Relaxed structures from a DFT study of interstitial O near the interface of amorphous HfO2 on amorphous In3GaZn2O8

They can include metastable forms and reference structures, such as a clean host or a free molecule. Learned potentials proposed many of the starting structures, and made any amorphous part.

A periodic cell (Ga10Hf40In30O161Zn20, charge +1, net moment 1 μB), relaxed in r2SCAN:
261
Lattice="11 0 0 0 11 0 0 0 26.6804" pbc="T T T"
O 4.348 5.731 0.339
In 1.725 9.245 0.28
O 5.065 0.008 0.526
Ga 0.839 4.08 0.748
O 3.477 8.252 0.731
O 10.506 5.385 0.915
In 9.626 1.833 0.957
Zn 5.053 1.876 1.09
O 0.404 7.778 1.137
O 6.998 5.293 1.426
Zn 6.903 7.38 1.425
O 7.414 9.647 1.479
O 8.851 7.334 1.585
In 9.609 9.384 1.797
O 0.572 2.613 1.913
O 0.694 10.209 1.909
In 1.867 0.954 2.004
O 1.937 5.045 1.994
In 4.86 9.502 1.966
In 3.653 6.499 2.118
Zn 7.212 0.421 2.256
In 8.876 5.26 2.339
O 3.557 2.163 2.416
Ga 0.729 6.449 2.416
O 9.223 0.403 2.477
O 6.411 2.273 2.512
Zn 5.917 4.12 2.464
O 9.13 3.196 2.76
O 5.385 7.604 2.76
O 3.125 10.406 2.935
Zn 3.019 3.794 3.31
O 2.111 7.331 3.308
O 4.59 5.018 3.479
O 5.787 10.711 3.536
O 10.502 5.909 3.672
In 1.532 9.244 3.706
Zn 4.251 0.863 3.812
O 10.257 9.088 3.89
Zn 7.737 2.433 3.965
In 10.979 3.401 3.973
O 0.682 1.287 4.238
O 7.877 5.635 4.231
In 9.94 0.132 4.504
In 5.763 6.593 4.66
In 9.232 7.379 4.669
O 1.843 3.926 4.809
O 7.277 8.104 4.893
O 8.005 0.704 4.952
In 6.641 9.96 5.318
O 3.491 1.367 5.458
O 9.775 3.67 5.632
O 7.033 3.113 5.668
O 3.834 6.926 5.676
Ga 8.069 4.665 5.846
O 1.848 9.308 5.758
In 1.534 1.224 6.197
In 2.592 5.288 6.201
O 4.741 9.728 6.331
O 6.298 5.523 6.36
O 10.671 0.07 6.5
O 9.892 7.968 6.548
Ga 3.354 8.484 6.518
Zn 5.471 3.615 6.843
Ga 4.243 0.434 6.868
In 7.612 1.459 6.96
Zn 0.315 9.199 6.963
O 7.447 10.384 7.208
O 5.543 1.598 7.395
O 8.803 5.345 7.434
O 3.796 4.245 7.488
O 0.997 5.573 7.456
In 10.565 4.015 7.638
O 2.722 0.346 7.881
O 0.845 2.297 7.906
Ga 9.135 7.082 7.926
O 9.07 2.358 8.078
Zn 6.36 6.092 8.161
O 2.845 8.12 8.263
In 10.317 0.614 8.525
O 6.316 4.121 8.786
O 7.528 7.58 8.75
O 0.486 9.794 8.852
Zn 1.457 6.765 8.95
In 6.995 9.678 9.075
Zn 2.159 1.961 9.299
O 10.392 7.059 9.282
Zn 5.38 1.334 9.388
In 4.305 4.499 9.529
In 2.627 9.829 9.492
O 4.96 10.401 9.592
O 7.248 1.282 9.681
In 7.995 3.403 9.736
O 9.029 10.056 9.705
O 10.024 4.293 9.77
O 5.28 6.468 9.823
O 3.976 2.484 9.881
O 2.652 5.694 10.205
Ga 10.497 8.831 10.242
O 10.418 1.225 10.488
O 2.324 0.493 10.716
O 1.316 8.041 10.693
Ga 9.788 5.956 10.775
In 7.012 7.107 11.003
In 3.776 7.233 11.088
In 8.491 0.587 11.174
O 1.65 3.001 11.196
O 7.997 5.289 11.167
O 6.646 9.147 11.186
O 9.152 7.707 11.346
In 10.6 3.08 11.493
O 3.523 9.185 11.592
Ga 5.126 10.162 11.56
Zn 0.757 0.413 11.782
O 8.511 2.713 11.773
In 3.543 1.956 11.92
O 4.042 4.109 12.083
In 2.025 4.858 12.061
O 10.808 9.737 12.061
O 5.403 0.919 12.241
O 10.863 5.276 12.162
O 5.413 6.781 12.548
In 1.361 8.391 12.761
Zn 8.03 4.242 12.89
O 8.11 10.827 13.037
O 10.862 1.561 13.114
In 9.143 8.875 13.112
O 2.614 6.643 13.166
Ga 4.998 5.109 13.253
O 2.571 1.044 13.586
O 5.175 9.876 13.678
O 6.388 4.079 13.814
O 10.71 7.553 13.848
O 1.266 4.063 13.952
Zn 5.866 8.078 13.985
O 7.732 7.803 14.103
Hf 6.306 0.453 14.224
Zn 9.446 1.108 14.295
O 9.184 4.624 14.397
Hf 10.942 5.663 14.366
Zn 3.354 10.407 14.367
Hf 1.188 2.218 14.616
O 2.224 8.799 14.681
O 4.301 5.293 14.985
O 5.163 1.93 15.113
Hf 3.145 6.99 15.293
O 10.819 10.103 15.265
O 8.04 0.533 15.376
O 0.684 0.09 15.505
O 10.388 2.429 15.567
Zn 8.255 6.741 15.566
O 4.894 7.97 15.676
Hf 5.788 3.901 15.795
O 1.47 5.984 15.813
O 2.398 2.337 16.224
O 5.857 10.753 16.182
O 9.979 5.963 16.253
O 3.12 10.675 16.33
O 7.462 2.834 16.405
Hf 9.236 3.885 16.427
O 6.938 5.46 16.379
Hf 1.434 9.54 16.828
Hf 4.332 1.166 16.873
O 7.644 7.944 17.07
Hf 5.811 8.931 17.211
Hf 7.8 0.921 17.326
O 4.578 3.405 17.346
O 2.537 7.856 17.301
O 10.815 8.221 17.488
O 0.15 4.092 17.555
Hf 0.616 6.332 17.673
O 9.496 10.674 17.664
Hf 2.057 3.288 17.922
O 9.254 2.08 18.232
O 8.649 4.662 18.21
O 5.951 1.279 18.314
Hf 7.085 6.025 18.354
Hf 9.037 8.803 18.375
O 5.329 7.387 18.451
O 4.509 9.903 18.544
O 7.234 10.037 18.531
O 1.305 10.594 18.518
O 3.366 1.836 18.684
O 2.177 5.172 18.706
O 0.903 2.104 19.104
Hf 10.487 0.552 19.249
O 5.99 4.79 19.311
Hf 10.062 3.666 19.436
Hf 3.66 8.143 19.449
Hf 5.242 2.987 19.458
O 10.69 5.847 19.519
O 8.353 7.178 19.511
O 1.537 7.716 19.79
O 10.008 9.491 20.026
Hf 2.512 0.659 20.129
Hf 5.916 10.704 20.053
O 6.834 2.421 20.507
O 4.527 1.032 20.743
O 9.829 1.931 20.7
O 8.724 4.482 20.728
Hf 1.547 5.767 20.656
O 3.659 6.528 20.659
O 2.738 9.711 20.781
O 5.093 9.024 20.927
O 0.64 0.177 21.022
O 0.505 3.968 21.031
O 4.297 3.68 21.148
Hf 9.303 6.327 21.165
Hf 0.716 9.064 21.218
O 7.341 10.648 21.402
O 2.302 1.918 21.734
O 0.112 6.964 21.888
Hf 7.502 3.465 22.002
Hf 0.313 2.132 22.102
O 8.043 7.601 22.104
Hf 4.412 5.482 22.248
O 6.426 5.188 22.386
O 2.268 5.628 22.547
Hf 3.913 9.134 22.631
Hf 4.159 2.142 22.67
Hf 8.224 9.514 22.677
O 1.972 8.553 22.845
O 10.239 9.382 22.814
O 4.205 0.032 23.132
O 8.868 5.351 23.084
O 6.201 2.347 23.257
O 8.919 2.594 23.273
O 4.811 7.358 23.285
O 4.041 4.037 23.638
O 0.611 0.664 23.736
O 0.451 3.245 23.82
Hf 7.268 6.577 23.815
Hf 1.356 6.854 23.844
O 7.282 8.638 24.271
O 8.627 10.908 24.261
Hf 9.738 4.192 24.549
O 3.221 1.83 24.574
Hf 7.535 1.688 24.685
Hf 10.518 10.237 24.708
O 6.141 0.178 24.932
O 10.936 5.895 24.915
O 3.757 9.192 24.869
O 5.76 5.777 25.003
O 2.811 6.289 25.06
Hf 4.132 0.116 25.282
Hf 1.182 1.883 25.283
O 0.592 8.489 25.255
O 8.052 3.498 25.485
O 8.41 6.257 25.497
Hf 3.867 4.3 25.611
Hf 4.493 7.368 25.606
Hf 7.289 9.879 26.083
O 10.846 0.56 26.213
O 10.606 3.116 26.2
O 9.294 9.141 26.225
O 2.175 3.499 26.295
Zn 6.768 4.668 26.308
O 5.304 3.133 26.352
Hf 10.035 7.104 26.364
O 2.385 0.302 26.517
O 7.933 0.955 26.648
O 6.048 8.279 26.559

A periodic cell (Ga10Hf40In30O161Zn20, charge +2), relaxed in r2SCAN:
261
Lattice="11 0 0 0 11 0 0 0 26.6804" pbc="T T T"
O 7.916 0.939 -0.002
O 4.349 5.725 0.34
In 1.72 9.24 0.275
O 5.062 0.01 0.532
Ga 0.841 4.078 0.746
O 3.471 8.246 0.73
O 10.505 5.384 0.917
In 9.631 1.83 0.957
Zn 5.032 1.883 1.082
O 0.391 7.782 1.143
O 6.999 5.303 1.428
Zn 6.907 7.39 1.436
O 7.417 9.623 1.48
O 8.848 7.331 1.596
In 9.622 9.379 1.793
O 0.57 2.612 1.916
O 0.697 10.21 1.912
In 1.868 0.952 2
O 1.935 5.044 1.995
In 4.843 9.498 1.961
In 3.65 6.496 2.116
Zn 7.197 0.431 2.173
In 8.876 5.252 2.343
O 3.554 2.164 2.415
Zn 5.911 4.122 2.445
Ga 0.726 6.447 2.418
O 9.206 0.394 2.472
O 6.406 2.274 2.507
O 9.125 3.189 2.771
O 5.383 7.605 2.761
O 3.126 10.409 2.942
Zn 3.018 3.793 3.308
O 2.109 7.329 3.309
O 4.593 5.014 3.48
O 5.801 10.72 3.504
O 10.496 5.907 3.674
In 1.532 9.243 3.707
Zn 4.259 0.864 3.807
O 10.254 9.088 3.89
Zn 7.721 2.41 3.96
In 10.984 3.393 3.971
O 0.679 1.282 4.239
O 7.874 5.628 4.242
In 9.935 0.13 4.501
In 5.763 6.583 4.655
In 9.23 7.38 4.667
O 1.845 3.929 4.81
O 7.271 8.09 4.916
O 8.003 0.704 4.962
In 6.639 9.96 5.295
O 3.498 1.379 5.451
O 9.79 3.667 5.639
O 7.048 3.105 5.686
O 3.844 6.927 5.676
Ga 8.1 4.651 5.841
O 1.85 9.314 5.758
In 1.538 1.208 6.193
In 2.607 5.288 6.192
O 4.739 9.738 6.306
O 6.285 5.492 6.367
O 10.667 0.065 6.501
O 9.905 7.956 6.545
Ga 3.358 8.489 6.513
Zn 5.497 3.616 6.841
Ga 4.25 0.442 6.858
In 7.626 1.441 6.978
Zn 0.319 9.198 6.963
O 7.422 10.375 7.201
O 5.545 1.619 7.391
O 8.805 5.341 7.432
O 3.827 4.248 7.482
O 1.026 5.555 7.471
In 10.576 4.005 7.65
O 2.733 0.343 7.875
O 0.856 2.29 7.904
Ga 9.143 7.078 7.924
O 9.083 2.356 8.082
Zn 6.373 6.085 8.169
O 2.852 8.117 8.256
In 10.335 0.612 8.531
O 7.535 7.571 8.746
O 6.325 4.115 8.787
O 0.499 9.788 8.854
Zn 1.466 6.764 8.959
In 7.004 9.668 9.074
Zn 2.164 1.956 9.302
O 10.404 7.05 9.277
Zn 5.388 1.327 9.391
In 4.32 4.495 9.544
In 2.643 9.828 9.486
O 4.97 10.396 9.588
O 7.258 1.269 9.666
In 8.006 3.399 9.738
O 9.037 10.052 9.697
O 10.036 4.285 9.774
O 5.288 6.463 9.827
O 3.984 2.479 9.874
O 2.658 5.686 10.204
Ga 10.504 8.825 10.236
O 10.427 1.217 10.496
O 2.333 0.489 10.712
O 1.324 8.022 10.692
Ga 9.796 5.946 10.776
In 7.018 7.101 11.013
In 3.777 7.227 11.092
In 8.496 0.579 11.173
O 1.655 2.992 11.203
O 8.004 5.282 11.168
O 6.662 9.148 11.187
O 9.159 7.699 11.338
In 10.605 3.067 11.511
O 3.527 9.183 11.582
Ga 5.134 10.155 11.56
Zn 0.77 0.401 11.781
O 8.514 2.703 11.765
In 3.559 1.955 11.915
O 10.82 9.72 12.048
O 4.053 4.111 12.072
In 2.029 4.851 12.065
O 5.424 0.916 12.232
O 10.867 5.266 12.164
O 5.415 6.783 12.547
In 1.36 8.38 12.766
Zn 8.037 4.225 12.892
O 10.871 1.526 13.129
In 9.156 8.854 13.11
O 8.146 10.821 13.05
O 2.617 6.638 13.165
Ga 5.001 5.111 13.252
O 2.596 1.043 13.576
O 5.182 9.876 13.668
O 6.392 4.081 13.811
O 10.712 7.538 13.85
O 1.264 4.047 13.953
Zn 5.87 8.076 13.987
O 7.736 7.785 14.094
Hf 6.306 0.456 14.225
Zn 9.491 0.981 14.33
O 9.202 4.582 14.398
Hf 10.945 5.644 14.368
Zn 3.356 10.396 14.358
Hf 1.211 2.192 14.613
O 2.223 8.797 14.679
O 4.302 5.293 14.984
O 5.167 1.933 15.106
O 10.854 10.192 15.24
Hf 3.14 6.989 15.3
O 8.031 0.498 15.395
O 0.733 0.18 15.595
O 10.376 2.396 15.555
Zn 8.26 6.743 15.572
O 4.891 7.969 15.67
Hf 5.79 3.902 15.789
O 1.466 5.972 15.813
O 2.417 2.339 16.223
O 5.828 10.747 16.168
O 9.971 5.949 16.253
O 3.111 10.676 16.32
O 7.461 2.821 16.401
Hf 9.235 3.868 16.434
O 6.946 5.452 16.377
Hf 1.387 9.547 16.814
Hf 4.331 1.178 16.87
O 7.637 7.941 17.067
Hf 5.804 8.929 17.207
Hf 7.801 0.923 17.341
O 4.591 3.4 17.346
O 2.517 7.855 17.294
O 0.147 4.078 17.545
O 10.8 8.221 17.47
Hf 0.617 6.337 17.67
O 9.493 10.675 17.675
Hf 2.052 3.285 17.923
O 9.256 2.084 18.228
O 8.641 4.654 18.212
O 5.948 1.273 18.312
Hf 7.074 6.028 18.352
O 5.318 7.382 18.442
Hf 9.028 8.803 18.374
O 4.496 9.9 18.533
O 7.225 10.034 18.523
O 1.3 10.585 18.521
O 3.365 1.837 18.684
O 2.172 5.167 18.702
O 0.902 2.099 19.106
Hf 10.489 0.546 19.254
O 5.989 4.788 19.315
Hf 10.067 3.661 19.44
Hf 3.641 8.139 19.435
Hf 5.24 2.982 19.458
O 10.685 5.838 19.512
O 8.347 7.174 19.507
O 1.523 7.708 19.779
O 10.005 9.481 20.026
Hf 2.512 0.651 20.125
Hf 5.91 10.695 20.053
O 6.834 2.419 20.506
O 4.526 1.026 20.741
O 9.829 1.929 20.703
O 8.72 4.475 20.725
Hf 1.542 5.763 20.655
O 3.648 6.528 20.654
O 2.733 9.7 20.776
O 5.087 9.019 20.918
O 0.64 0.171 21.023
O 0.505 3.963 21.03
O 4.293 3.674 21.145
Hf 9.299 6.324 21.16
Hf 0.711 9.057 21.216
O 7.343 10.643 21.393
O 2.303 1.911 21.732
O 0.108 6.958 21.885
Hf 7.501 3.46 22.004
Hf 0.317 2.125 22.102
O 8.042 7.598 22.103
Hf 4.408 5.476 22.24
O 6.422 5.182 22.383
O 2.266 5.622 22.545
Hf 3.91 9.126 22.625
Hf 4.156 2.137 22.669
Hf 8.22 9.512 22.675
O 1.969 8.546 22.843
O 10.233 9.382 22.814
O 4.203 0.024 23.13
O 8.863 5.34 23.081
O 6.2 2.342 23.262
O 8.908 2.587 23.285
O 4.81 7.352 23.28
O 4.04 4.033 23.634
O 0.61 0.658 23.738
O 0.448 3.238 23.82
Hf 7.263 6.569 23.808
Hf 1.356 6.847 23.842
O 7.275 8.631 24.268
O 8.617 10.901 24.274
O 3.221 1.825 24.574
Hf 9.735 4.184 24.551
Hf 7.524 1.689 24.694
Hf 10.516 10.233 24.707
O 6.137 0.171 24.935
O 10.935 5.888 24.914
O 3.754 9.184 24.868
O 5.76 5.774 25.002
O 2.811 6.282 25.061
Hf 4.129 0.108 25.279
Hf 1.182 1.879 25.283
O 0.588 8.482 25.255
O 8.059 3.485 25.509
O 8.408 6.249 25.495
Hf 3.869 4.295 25.607
Hf 4.49 7.361 25.602
Hf 7.289 9.862 26.064
O 10.841 0.557 26.215
O 10.61 3.114 26.203
O 9.293 9.131 26.225
O 5.313 3.131 26.347
O 2.18 3.492 26.299
Zn 6.775 4.675 26.306
Hf 10.035 7.094 26.359
O 2.382 0.295 26.517
O 6.046 8.277 26.563

A periodic cell (Ga10Hf40In30O161Zn20, charge +2), relaxed in r2SCAN:
261
Lattice="11 0 0 0 11 0 0 0 26.6804" pbc="T T T"
O 7.914 0.943 0
O 4.347 5.73 0.341
In 1.719 9.245 0.276
O 5.06 0.016 0.533
Ga 0.84 4.083 0.747
O 3.469 8.252 0.731
O 10.504 5.389 0.918
In 9.63 1.835 0.958
Zn 5.028 1.89 1.083
O 0.39 7.787 1.144
O 6.997 5.309 1.428
Zn 6.906 7.397 1.437
O 7.416 9.627 1.48
O 8.847 7.336 1.597
In 9.62 9.384 1.794
O 0.568 2.617 1.917
O 0.695 10.215 1.913
In 1.865 0.957 2.003
O 1.933 5.049 1.996
In 4.84 9.503 1.963
In 3.649 6.501 2.117
Zn 7.195 0.437 2.168
In 8.874 5.256 2.344
O 3.551 2.169 2.417
Zn 5.909 4.128 2.446
Ga 0.724 6.452 2.418
O 9.204 0.399 2.472
O 6.404 2.28 2.507
O 9.123 3.194 2.772
O 5.381 7.611 2.761
O 3.124 10.414 2.944
Zn 3.016 3.799 3.31
O 2.107 7.334 3.31
O 4.591 5.02 3.481
O 5.8 10.726 3.504
O 10.494 5.911 3.674
In 1.53 9.247 3.708
Zn 4.257 0.869 3.808
O 10.252 9.093 3.891
Zn 7.718 2.414 3.96
In 10.982 3.399 3.972
O 0.678 1.286 4.239
O 7.872 5.633 4.243
In 9.933 0.135 4.502
In 5.761 6.588 4.656
In 9.228 7.385 4.668
O 1.843 3.934 4.811
O 7.269 8.095 4.917
O 8.002 0.71 4.964
In 6.637 9.965 5.295
O 3.497 1.384 5.452
O 9.789 3.672 5.641
O 7.047 3.11 5.686
O 3.842 6.932 5.676
Ga 8.098 4.656 5.842
O 1.848 9.319 5.759
In 1.536 1.213 6.194
In 2.606 5.293 6.193
O 4.737 9.744 6.305
O 6.283 5.497 6.368
O 10.665 0.071 6.502
O 9.903 7.961 6.545
Ga 3.357 8.495 6.513
Zn 5.495 3.62 6.841
Ga 4.248 0.447 6.859
In 7.625 1.446 6.979
Zn 0.317 9.203 6.964
O 7.42 10.38 7.202
O 5.544 1.624 7.392
O 8.803 5.346 7.433
O 3.826 4.253 7.483
O 1.024 5.56 7.472
In 10.575 4.01 7.651
O 2.732 0.348 7.876
O 0.855 2.295 7.905
Ga 9.142 7.083 7.925
O 9.082 2.36 8.083
Zn 6.373 6.089 8.17
O 2.85 8.122 8.257
In 10.334 0.617 8.532
O 7.534 7.575 8.747
O 6.324 4.12 8.788
O 0.497 9.793 8.854
Zn 1.464 6.769 8.96
In 7.002 9.673 9.075
Zn 2.163 1.961 9.302
O 10.402 7.055 9.278
Zn 5.387 1.332 9.392
In 4.319 4.5 9.545
In 2.642 9.833 9.487
O 4.968 10.401 9.589
O 7.257 1.273 9.667
In 8.004 3.403 9.739
O 9.036 10.056 9.698
O 10.035 4.289 9.775
O 5.287 6.468 9.828
O 3.982 2.484 9.875
O 2.656 5.691 10.205
Ga 10.502 8.83 10.237
O 10.426 1.221 10.497
O 2.332 0.494 10.713
O 1.321 8.027 10.693
Ga 9.794 5.951 10.777
In 7.017 7.106 11.014
In 3.777 7.231 11.094
In 8.494 0.583 11.175
O 1.654 2.996 11.204
O 8.003 5.286 11.17
O 6.66 9.153 11.187
O 9.158 7.703 11.339
In 10.603 3.072 11.512
O 3.526 9.188 11.583
Ga 5.133 10.16 11.562
Zn 0.769 0.406 11.782
O 8.512 2.707 11.766
In 3.558 1.96 11.916
O 10.819 9.725 12.049
O 4.052 4.116 12.073
In 2.027 4.855 12.066
O 5.422 0.921 12.232
O 10.866 5.271 12.165
O 5.414 6.788 12.548
In 1.359 8.385 12.767
Zn 8.035 4.229 12.893
O 10.87 1.531 13.129
In 9.155 8.858 13.111
O 8.144 10.825 13.051
O 2.616 6.643 13.165
Ga 5 5.116 13.253
O 2.595 1.048 13.577
O 5.181 9.881 13.668
O 6.391 4.086 13.813
O 10.71 7.543 13.851
O 1.263 4.052 13.954
Zn 5.87 8.081 13.988
O 7.735 7.789 14.095
Hf 6.304 0.461 14.225
Zn 9.491 0.984 14.331
O 9.201 4.585 14.399
Hf 10.944 5.649 14.369
Zn 3.355 10.4 14.36
Hf 1.21 2.196 14.614
O 2.221 8.802 14.68
O 4.3 5.298 14.985
O 5.165 1.938 15.108
O 10.849 10.198 15.241
Hf 3.139 6.994 15.301
O 8.028 0.506 15.395
O 0.734 0.183 15.592
O 10.376 2.399 15.556
Zn 8.258 6.748 15.573
O 4.889 7.975 15.671
Hf 5.788 3.908 15.791
O 1.465 5.977 15.814
O 2.416 2.344 16.224
O 5.827 10.752 16.169
O 9.969 5.954 16.253
O 3.111 10.68 16.321
O 7.459 2.827 16.403
Hf 9.235 3.872 16.435
O 6.942 5.459 16.379
Hf 1.386 9.553 16.814
Hf 4.329 1.182 16.871
O 7.635 7.947 17.067
Hf 5.802 8.934 17.208
Hf 7.8 0.928 17.341
O 4.588 3.406 17.347
O 2.516 7.86 17.294
O 0.146 4.083 17.545
O 10.798 8.226 17.471
Hf 0.616 6.342 17.671
O 9.491 10.681 17.675
Hf 2.052 3.29 17.923
O 9.255 2.09 18.228
O 8.64 4.66 18.212
O 5.946 1.278 18.313
Hf 7.072 6.034 18.353
O 5.317 7.387 18.443
Hf 9.027 8.808 18.374
O 4.495 9.905 18.534
O 7.224 10.039 18.524
O 1.298 10.59 18.521
O 3.363 1.841 18.684
O 2.17 5.173 18.703
O 0.901 2.105 19.106
Hf 10.487 0.552 19.254
O 5.989 4.793 19.317
Hf 10.066 3.667 19.441
Hf 3.639 8.144 19.435
Hf 5.238 2.987 19.459
O 10.683 5.843 19.513
O 8.346 7.179 19.508
O 1.521 7.713 19.779
O 10.004 9.487 20.026
Hf 2.51 0.656 20.125
Hf 5.909 10.7 20.054
O 6.832 2.423 20.507
O 4.524 1.031 20.742
O 9.828 1.934 20.703
O 8.719 4.48 20.725
Hf 1.541 5.769 20.655
O 3.646 6.534 20.654
O 2.732 9.705 20.776
O 5.086 9.024 20.919
O 0.639 0.176 21.023
O 0.504 3.968 21.031
O 4.291 3.679 21.145
Hf 9.297 6.329 21.161
Hf 0.71 9.062 21.217
O 7.34 10.649 21.396
O 2.301 1.916 21.733
O 0.106 6.963 21.886
Hf 7.5 3.464 22.005
Hf 0.315 2.13 22.103
O 8.04 7.602 22.103
Hf 4.406 5.481 22.24
O 6.42 5.186 22.384
O 2.265 5.628 22.546
Hf 3.908 9.131 22.626
Hf 4.154 2.142 22.67
Hf 8.218 9.516 22.676
O 1.967 8.551 22.844
O 10.231 9.387 22.815
O 4.201 0.029 23.131
O 8.861 5.345 23.082
O 6.198 2.347 23.263
O 8.907 2.592 23.286
O 4.808 7.357 23.282
O 4.039 4.038 23.634
O 0.608 0.663 23.739
O 0.446 3.243 23.821
Hf 7.261 6.573 23.808
Hf 1.354 6.852 23.842
O 7.273 8.635 24.269
O 8.615 10.906 24.275
O 3.22 1.83 24.575
Hf 9.734 4.188 24.551
Hf 7.522 1.694 24.695
Hf 10.514 10.238 24.708
O 6.136 0.176 24.937
O 10.933 5.893 24.914
O 3.752 9.19 24.869
O 5.758 5.778 25.003
O 2.809 6.287 25.062
Hf 4.127 0.113 25.28
Hf 1.181 1.884 25.284
O 0.587 8.487 25.255
O 8.057 3.49 25.51
O 8.406 6.254 25.496
Hf 3.866 4.301 25.607
Hf 4.488 7.367 25.603
Hf 7.288 9.866 26.064
O 10.839 0.561 26.216
O 10.608 3.119 26.204
O 9.292 9.136 26.226
O 5.31 3.137 26.348
O 2.178 3.497 26.299
Zn 6.773 4.681 26.307
Hf 10.033 7.099 26.359
O 2.381 0.301 26.519
O 6.045 8.282 26.563
